Relaxed crystal structures

BaMnSb2 (I4/mmm), relaxed in PBE:
{"group": "I4/mmm", "cell": {"a": 4.456, "c": 24.563}, "sites": [["Ba", "4e", 0, 0, 0.1141], ["Mn", "4d", 0, 0.5, 0.25], ["Sb", "4c", 0, 0.5, 0], ["Sb", "4e", 0, 0, 0.3145]]}
